Relaxed structures from a DFT study of cyclo[CH2CH2CH2CH2CH] adsorbed on Mo/N-terminated β-Mo2N(001)

They can include metastable forms and reference structures, such as a clean host or a free molecule. Learned potentials proposed many of the starting structures, and made any amorphous part.

A slab (C5H9Mo72N36), relaxed in rev-vdW-DF2 with the first 72 atoms held:
122
Lattice="12.0037 0 0 -3.0009 9.0027 0 0 0 27.5" pbc="T T F"
Mo 1.511 1.5 6
Mo 7.512 1.5 6
Mo -1.49 4.501 6
Mo 4.511 4.501 6
Mo 1.51 7.502 6
Mo 7.512 7.502 6
N 0.01 0 6.094
N 6.012 0 6.094
N 3.011 3.001 6.094
N 9.013 3.001 6.094
N 0.01 6.002 6.094
N 6.012 6.002 6.094
Mo 4.511 1.5 6.189
Mo 10.513 1.5 6.189
Mo 1.511 4.501 6.189
Mo 7.512 4.501 6.189
Mo -1.49 7.502 6.189
Mo 4.511 7.502 6.189
Mo 3.011 0 7.997
Mo 9.013 0 7.997
Mo 0.01 3.001 7.997
Mo 6.012 3.001 7.997
Mo 3.011 6.002 7.997
Mo 9.013 6.002 7.997
N 1.511 1.5 8.091
N 7.512 1.5 8.091
N -1.49 4.501 8.091
N 4.511 4.501 8.091
N 1.51 7.502 8.091
N 7.512 7.502 8.091
Mo 0.01 0 8.185
Mo 6.012 0 8.185
Mo 3.011 3.001 8.185
Mo 9.013 3.001 8.185
Mo 0.01 6.002 8.185
Mo 6.012 6.002 8.185
Mo 4.511 1.5 9.993
Mo 10.513 1.5 9.993
Mo 1.511 4.501 9.993
Mo 7.512 4.501 9.993
Mo -1.49 7.502 9.993
Mo 4.511 7.502 9.993
N 3.011 0 10.088
N 9.013 0 10.088
N 0.01 3.001 10.088
N 6.012 3.001 10.088
N 3.011 6.002 10.088
N 9.013 6.002 10.088
Mo 1.511 1.5 10.182
Mo 7.512 1.5 10.182
Mo -1.49 4.501 10.182
Mo 4.511 4.501 10.182
Mo 1.51 7.502 10.182
Mo 7.512 7.502 10.182
Mo 0.01 0 11.99
Mo 6.012 0 11.99
Mo 3.011 3.001 11.99
Mo 9.013 3.001 11.99
Mo 0.01 6.002 11.99
Mo 6.012 6.002 11.99
N 4.511 1.5 12.084
N 10.513 1.5 12.084
N 1.511 4.501 12.084
N 7.512 4.501 12.084
N -1.49 7.502 12.084
N 4.511 7.502 12.084
Mo 3.011 0 12.178
Mo 9.013 0 12.178
Mo 0.01 3.001 12.178
Mo 6.012 3.001 12.178
Mo 3.011 6.002 12.178
Mo 9.013 6.002 12.178
N 0.001 0.006 14.04
N 3.022 2.991 14.056
N 9.01 3.007 14.062
Mo -1.475 4.514 14.149
N 0.01 6.005 14.073
N 6.014 6.002 14.063
N 3.016 8.997 14.06
Mo 1.53 1.484 14.155
Mo 7.518 1.494 14.163
Mo 1.512 4.502 14.245
Mo 4.524 4.49 14.159
Mo -1.497 7.519 14.231
Mo 1.507 7.474 14.168
Mo 7.524 7.483 14.167
Mo 4.521 1.499 14.264
Mo 10.522 1.51 14.258
Mo 7.493 4.48 14.258
Mo 4.501 7.491 14.265
Mo -0.001 0.011 16.038
Mo 3.038 0.013 15.971
Mo 0.03 2.978 15.963
Mo 3.003 3.026 16.049
Mo 6.02 3.003 15.982
Mo 3.015 6.005 15.986
Mo 9.058 6.023 16.015
Mo 6.018 8.996 15.986
Mo 6.039 0.013 16.058
Mo 8.974 2.952 16.059
Mo 5.996 5.991 16.06
N 10.507 4.395 16.248
Mo -0.128 6.062 16.157
N 1.531 1.489 16.311
N 4.516 4.49 16.335
N 1.531 7.501 16.291
N 7.499 7.503 16.313
N 7.501 1.483 16.351
H 0.503 5.493 17.925
C -1.53 6.594 17.916
H 9.568 5.913 18.057
H -2.321 8.713 18.163
H 0.195 8.835 18.233
C -0.328 5.944 18.612
C -1.752 7.904 18.679
C -0.355 8.356 19.083
H -0.592 5.03 19.168
H 1.424 7.078 19.345
C 0.333 7.042 19.479
H -2.35 7.699 19.589
H 2.65 0.109 19.881
H 0.134 6.831 20.541

A slab (C5H9Mo72N36), relaxed in rev-vdW-DF2 with the first 72 atoms held:
122
Lattice="12.0037 0 0 -3.0009 9.0027 0 0 0 27.5" pbc="T T F"
Mo 1.511 1.5 6
Mo 7.512 1.5 6
Mo -1.49 4.501 6
Mo 4.511 4.501 6
Mo 1.51 7.502 6
Mo 7.512 7.502 6
N 0.01 0 6.094
N 6.012 0 6.094
N 3.011 3.001 6.094
N 9.013 3.001 6.094
N 0.01 6.002 6.094
N 6.012 6.002 6.094
Mo 4.511 1.5 6.189
Mo 10.513 1.5 6.189
Mo 1.511 4.501 6.189
Mo 7.512 4.501 6.189
Mo -1.49 7.502 6.189
Mo 4.511 7.502 6.189
Mo 3.011 0 7.997
Mo 9.013 0 7.997
Mo 0.01 3.001 7.997
Mo 6.012 3.001 7.997
Mo 3.011 6.002 7.997
Mo 9.013 6.002 7.997
N 1.511 1.5 8.091
N 7.512 1.5 8.091
N -1.49 4.501 8.091
N 4.511 4.501 8.091
N 1.51 7.502 8.091
N 7.512 7.502 8.091
Mo 0.01 0 8.185
Mo 6.012 0 8.185
Mo 3.011 3.001 8.185
Mo 9.013 3.001 8.185
Mo 0.01 6.002 8.185
Mo 6.012 6.002 8.185
Mo 4.511 1.5 9.993
Mo 10.513 1.5 9.993
Mo 1.511 4.501 9.993
Mo 7.512 4.501 9.993
Mo -1.49 7.502 9.993
Mo 4.511 7.502 9.993
N 3.011 0 10.088
N 9.013 0 10.088
N 0.01 3.001 10.088
N 6.012 3.001 10.088
N 3.011 6.002 10.088
N 9.013 6.002 10.088
Mo 1.511 1.5 10.182
Mo 7.512 1.5 10.182
Mo -1.49 4.501 10.182
Mo 4.511 4.501 10.182
Mo 1.51 7.502 10.182
Mo 7.512 7.502 10.182
Mo 0.01 0 11.99
Mo 6.012 0 11.99
Mo 3.011 3.001 11.99
Mo 9.013 3.001 11.99
Mo 0.01 6.002 11.99
Mo 6.012 6.002 11.99
N 4.511 1.5 12.084
N 10.513 1.5 12.084
N 1.511 4.501 12.084
N 7.512 4.501 12.084
N -1.49 7.502 12.084
N 4.511 7.502 12.084
Mo 3.011 0 12.178
Mo 9.013 0 12.178
Mo 0.01 3.001 12.178
Mo 6.012 3.001 12.178
Mo 3.011 6.002 12.178
Mo 9.013 6.002 12.178
N 6.007 5.999 14.037
N 3.008 8.999 14.037
N 0.008 0 14.056
Mo 7.51 1.502 14.134
N 3.008 2.999 14.067
N 9.014 2.999 14.058
N 0.008 6.002 14.065
Mo 7.513 7.498 14.135
Mo 1.513 1.501 14.164
Mo -1.488 4.498 14.16
Mo 4.516 4.507 14.162
Mo 1.514 7.511 14.161
Mo 4.519 1.502 14.271
Mo 10.532 1.517 14.256
Mo 1.512 4.506 14.268
Mo 7.505 4.502 14.272
Mo -1.492 7.499 14.264
Mo 4.517 7.51 14.276
Mo 0.006 2.993 15.981
Mo 6.003 2.997 15.986
Mo 2.988 5.982 15.969
Mo 9.012 5.997 15.983
Mo -0.001 8.994 15.984
Mo 0.044 0.012 16.05
Mo 6.01 0.011 16.065
Mo 3.013 2.991 16.063
Mo 9.023 3.036 16.051
Mo -0.001 6 16.062
Mo 6.023 6.005 16.064
Mo 5.957 8.942 16.055
N 1.519 1.51 16.343
N 7.511 1.535 16.264
N -1.478 4.501 16.341
N 4.507 4.511 16.318
N 1.503 7.506 16.312
N 7.552 7.501 16.267
H 6.045 6.293 18.109
H 3.344 8.654 18.094
C 5.585 8.565 18.235
H 9.329 0.249 18.682
C 5.821 7.149 18.818
C 4.205 8.973 18.77
H 7.096 1.051 18.92
H 3.843 6.247 18.964
H 6.729 7.129 19.443
C 4.562 6.772 19.622
C 3.974 8.125 20.029
H 2.918 8.068 20.336
H 4.776 6.103 20.468
H 4.548 8.561 20.864

A slab (C5H9Mo72N36), relaxed in rev-vdW-DF2 with the first 72 atoms held:
122
Lattice="12.0037 0 0 -3.0009 9.0027 0 0 0 27.5" pbc="T T F"
Mo 1.511 1.5 6
Mo 7.512 1.5 6
Mo -1.49 4.501 6
Mo 4.511 4.501 6
Mo 1.51 7.502 6
Mo 7.512 7.502 6
N 0.01 0 6.094
N 6.012 0 6.094
N 3.011 3.001 6.094
N 9.013 3.001 6.094
N 0.01 6.002 6.094
N 6.012 6.002 6.094
Mo 4.511 1.5 6.189
Mo 10.513 1.5 6.189
Mo 1.511 4.501 6.189
Mo 7.512 4.501 6.189
Mo -1.49 7.502 6.189
Mo 4.511 7.502 6.189
Mo 3.011 0 7.997
Mo 9.013 0 7.997
Mo 0.01 3.001 7.997
Mo 6.012 3.001 7.997
Mo 3.011 6.002 7.997
Mo 9.013 6.002 7.997
N 1.511 1.5 8.091
N 7.512 1.5 8.091
N -1.49 4.501 8.091
N 4.511 4.501 8.091
N 1.51 7.502 8.091
N 7.512 7.502 8.091
Mo 0.01 0 8.185
Mo 6.012 0 8.185
Mo 3.011 3.001 8.185
Mo 9.013 3.001 8.185
Mo 0.01 6.002 8.185
Mo 6.012 6.002 8.185
Mo 4.511 1.5 9.993
Mo 10.513 1.5 9.993
Mo 1.511 4.501 9.993
Mo 7.512 4.501 9.993
Mo -1.49 7.502 9.993
Mo 4.511 7.502 9.993
N 3.011 0 10.088
N 9.013 0 10.088
N 0.01 3.001 10.088
N 6.012 3.001 10.088
N 3.011 6.002 10.088
N 9.013 6.002 10.088
Mo 1.511 1.5 10.182
Mo 7.512 1.5 10.182
Mo -1.49 4.501 10.182
Mo 4.511 4.501 10.182
Mo 1.51 7.502 10.182
Mo 7.512 7.502 10.182
Mo 0.01 0 11.99
Mo 6.012 0 11.99
Mo 3.011 3.001 11.99
Mo 9.013 3.001 11.99
Mo 0.01 6.002 11.99
Mo 6.012 6.002 11.99
N 4.511 1.5 12.084
N 10.513 1.5 12.084
N 1.511 4.501 12.084
N 7.512 4.501 12.084
N -1.49 7.502 12.084
N 4.511 7.502 12.084
Mo 3.011 0 12.178
Mo 9.013 0 12.178
Mo 0.01 3.001 12.178
Mo 6.012 3.001 12.178
Mo 3.011 6.002 12.178
Mo 9.013 6.002 12.178
N 3.017 2.997 14.013
N 0.007 0.003 14.059
N 9.012 3.002 14.065
N 0.011 5.997 14.057
N 6.012 6.002 14.06
N 3.01 8.999 14.066
Mo 1.533 1.512 14.15
Mo 7.519 1.49 14.163
Mo -1.486 4.499 14.167
Mo 4.501 4.476 14.158
Mo 1.517 7.496 14.164
Mo 7.514 7.502 14.162
Mo 4.493 1.517 14.276
Mo 10.504 1.498 14.264
Mo 1.516 4.493 14.276
Mo 7.501 4.498 14.261
Mo -1.485 7.512 14.264
Mo 4.517 7.51 14.265
Mo 9.014 0.002 15.976
Mo 0.01 2.993 15.976
Mo 6.026 3.009 15.979
Mo 3.014 6.004 15.971
Mo 9.014 5.996 15.98
Mo 0.004 8.99 15.979
Mo 6.003 0.035 16.058
Mo 8.984 3.006 16.061
Mo -0.011 6.029 16.054
Mo 6.029 6.018 16.056
Mo 8.999 8.978 16.054
Mo 2.952 3.066 16.157
N 1.513 1.474 16.27
N 7.516 1.497 16.344
N -1.498 4.503 16.321
N 4.54 4.497 16.285
N 1.519 7.508 16.323
N 7.512 7.503 16.338
H 0.287 3.118 18.02
H 2.983 5.742 18.033
C 2.497 3.504 18.307
H 0.607 5.743 18.509
H 3.263 2.889 18.814
C 1.115 3.056 18.804
C 2.63 4.969 18.785
H 1.086 2.004 19.122
C 1.258 5.379 19.338
H 3.411 5.071 19.558
C 0.686 4.066 19.875
H -0.401 4.096 20.044
H 1.304 6.194 20.075
H 1.172 3.81 20.833

A slab (C5H9Mo72N36), relaxed in rev-vdW-DF2 with the first 72 atoms held:
122
Lattice="12.0037 0 0 -3.0009 9.0027 0 0 0 27.5" pbc="T T F"
Mo 1.511 1.5 6
Mo 7.512 1.5 6
Mo -1.49 4.501 6
Mo 4.511 4.501 6
Mo 1.51 7.502 6
Mo 7.512 7.502 6
N 0.01 0 6.094
N 6.012 0 6.094
N 3.011 3.001 6.094
N 9.013 3.001 6.094
N 0.01 6.002 6.094
N 6.012 6.002 6.094
Mo 4.511 1.5 6.189
Mo 10.513 1.5 6.189
Mo 1.511 4.501 6.189
Mo 7.512 4.501 6.189
Mo -1.49 7.502 6.189
Mo 4.511 7.502 6.189
Mo 3.011 0 7.997
Mo 9.013 0 7.997
Mo 0.01 3.001 7.997
Mo 6.012 3.001 7.997
Mo 3.011 6.002 7.997
Mo 9.013 6.002 7.997
N 1.511 1.5 8.091
N 7.512 1.5 8.091
N -1.49 4.501 8.091
N 4.511 4.501 8.091
N 1.51 7.502 8.091
N 7.512 7.502 8.091
Mo 0.01 0 8.185
Mo 6.012 0 8.185
Mo 3.011 3.001 8.185
Mo 9.013 3.001 8.185
Mo 0.01 6.002 8.185
Mo 6.012 6.002 8.185
Mo 4.511 1.5 9.993
Mo 10.513 1.5 9.993
Mo 1.511 4.501 9.993
Mo 7.512 4.501 9.993
Mo -1.49 7.502 9.993
Mo 4.511 7.502 9.993
N 3.011 0 10.088
N 9.013 0 10.088
N 0.01 3.001 10.088
N 6.012 3.001 10.088
N 3.011 6.002 10.088
N 9.013 6.002 10.088
Mo 1.511 1.5 10.182
Mo 7.512 1.5 10.182
Mo -1.49 4.501 10.182
Mo 4.511 4.501 10.182
Mo 1.51 7.502 10.182
Mo 7.512 7.502 10.182
Mo 0.01 0 11.99
Mo 6.012 0 11.99
Mo 3.011 3.001 11.99
Mo 9.013 3.001 11.99
Mo 0.01 6.002 11.99
Mo 6.012 6.002 11.99
N 4.511 1.5 12.084
N 10.513 1.5 12.084
N 1.511 4.501 12.084
N 7.512 4.501 12.084
N -1.49 7.502 12.084
N 4.511 7.502 12.084
Mo 3.011 0 12.178
Mo 9.013 0 12.178
Mo 0.01 3.001 12.178
Mo 6.012 3.001 12.178
Mo 3.011 6.002 12.178
Mo 9.013 6.002 12.178
N 0.017 5.998 14.014
N 6.012 0 14.061
N 3.01 2.997 14.065
N 9.009 3.005 14.059
Mo -1.468 4.512 14.15
N 6.01 6.003 14.065
N -2.99 8.998 14.056
Mo 1.516 1.494 14.163
Mo 7.514 1.501 14.162
Mo 4.518 4.491 14.163
Mo 1.5 7.477 14.159
Mo 7.516 7.5 14.167
Mo 4.517 1.509 14.265
Mo 10.518 1.51 14.264
Mo 1.491 4.518 14.275
Mo 7.502 4.499 14.263
Mo -1.485 7.495 14.275
Mo 4.5 7.499 14.261
Mo 3.013 0.002 15.971
Mo 0.003 2.988 15.979
Mo 6.013 3.003 15.976
Mo 3.024 6.01 15.98
Mo 9.012 5.994 15.975
Mo 6.013 8.996 15.98
Mo 6.03 0.016 16.056
Mo 11.993 0.028 16.054
Mo 3.002 3.036 16.058
Mo 8.999 2.976 16.054
Mo 5.983 6.005 16.061
Mo -0.05 6.069 16.157
N 1.519 1.506 16.322
N 7.512 1.501 16.339
N -1.488 4.476 16.27
N 4.514 4.497 16.344
N 1.539 7.499 16.287
N 7.504 7.503 16.32
H 9.285 6.097 18.018
H -0.022 8.752 18.036
C -0.511 6.513 18.305
H -2.415 8.734 18.478
H 0.26 5.904 18.813
C -1.889 6.057 18.803
C -0.388 7.98 18.781
H 10.095 5.009 19.134
C -1.766 8.386 19.317
H 0.381 8.083 19.567
C -2.332 7.074 19.863
H 1.266 0.208 20.043
H 8.584 7.098 20.024
H -1.85 6.83 20.825

A slab (C5H9Mo72N36), relaxed in rev-vdW-DF2 with the first 72 atoms held:
122
Lattice="12.0037 0 0 -3.0009 9.0027 0 0 0 27.5" pbc="T T F"
Mo 1.511 1.5 6
Mo 7.512 1.5 6
Mo -1.49 4.501 6
Mo 4.511 4.501 6
Mo 1.51 7.502 6
Mo 7.512 7.502 6
N 0.01 0 6.094
N 6.012 0 6.094
N 3.011 3.001 6.094
N 9.013 3.001 6.094
N 0.01 6.002 6.094
N 6.012 6.002 6.094
Mo 4.511 1.5 6.189
Mo 10.513 1.5 6.189
Mo 1.511 4.501 6.189
Mo 7.512 4.501 6.189
Mo -1.49 7.502 6.189
Mo 4.511 7.502 6.189
Mo 3.011 0 7.997
Mo 9.013 0 7.997
Mo 0.01 3.001 7.997
Mo 6.012 3.001 7.997
Mo 3.011 6.002 7.997
Mo 9.013 6.002 7.997
N 1.511 1.5 8.091
N 7.512 1.5 8.091
N -1.49 4.501 8.091
N 4.511 4.501 8.091
N 1.51 7.502 8.091
N 7.512 7.502 8.091
Mo 0.01 0 8.185
Mo 6.012 0 8.185
Mo 3.011 3.001 8.185
Mo 9.013 3.001 8.185
Mo 0.01 6.002 8.185
Mo 6.012 6.002 8.185
Mo 4.511 1.5 9.993
Mo 10.513 1.5 9.993
Mo 1.511 4.501 9.993
Mo 7.512 4.501 9.993
Mo -1.49 7.502 9.993
Mo 4.511 7.502 9.993
N 3.011 0 10.088
N 9.013 0 10.088
N 0.01 3.001 10.088
N 6.012 3.001 10.088
N 3.011 6.002 10.088
N 9.013 6.002 10.088
Mo 1.511 1.5 10.182
Mo 7.512 1.5 10.182
Mo -1.49 4.501 10.182
Mo 4.511 4.501 10.182
Mo 1.51 7.502 10.182
Mo 7.512 7.502 10.182
Mo 0.01 0 11.99
Mo 6.012 0 11.99
Mo 3.011 3.001 11.99
Mo 9.013 3.001 11.99
Mo 0.01 6.002 11.99
Mo 6.012 6.002 11.99
N 4.511 1.5 12.084
N 10.513 1.5 12.084
N 1.511 4.501 12.084
N 7.512 4.501 12.084
N -1.49 7.502 12.084
N 4.511 7.502 12.084
Mo 3.011 0 12.178
Mo 9.013 0 12.178
Mo 0.01 3.001 12.178
Mo 6.012 3.001 12.178
Mo 3.011 6.002 12.178
Mo 9.013 6.002 12.178
N 0.004 6.002 14.045
N 0.008 0.009 14.063
N 3.019 3.004 14.067
N 9.015 3 14.065
N 6.019 5.997 14.063
N 3.027 8.987 14.056
Mo 1.521 1.519 14.155
Mo 4.524 1.496 14.232
Mo 7.527 1.487 14.16
Mo -1.476 4.476 14.17
Mo 1.497 4.508 14.24
Mo 4.513 4.474 14.173
Mo 1.531 7.487 14.151
Mo 7.515 7.498 14.164
Mo 10.511 1.496 14.268
Mo 7.498 4.49 14.267
Mo -1.488 7.518 14.251
Mo 4.518 7.497 14.267
Mo 6.002 0.016 16.049
Mo 9.021 0.006 15.984
Mo 6.027 3.005 15.983
Mo 0.071 3.051 16.026
Mo -0.039 6.042 16.031
Mo 3.005 5.99 15.978
Mo 9.015 6.003 15.986
Mo 0.022 8.989 15.955
Mo 2.906 3.022 16.141
Mo 8.998 2.999 16.063
Mo 6.023 6.012 16.062
Mo 8.978 8.957 16.063
N 1.484 1.409 16.268
N 7.517 1.49 16.336
N 4.529 4.487 16.303
N 10.499 4.506 16.324
N 1.513 7.499 16.304
N 7.497 7.483 16.348
H 3.55 2.272 17.947
C 1.769 3.706 17.915
H 0.718 3.328 18.112
H 2.696 5.758 18.075
C 2.759 2.768 18.627
C 1.937 5.08 18.574
H 1 5.664 18.613
H 2.255 1.887 19.054
H 4.431 4.039 19.204
C 3.509 3.636 19.657
C 2.538 4.784 19.958
H 3.022 5.658 20.419
H 3.798 3.06 20.547
H 1.734 4.44 20.631
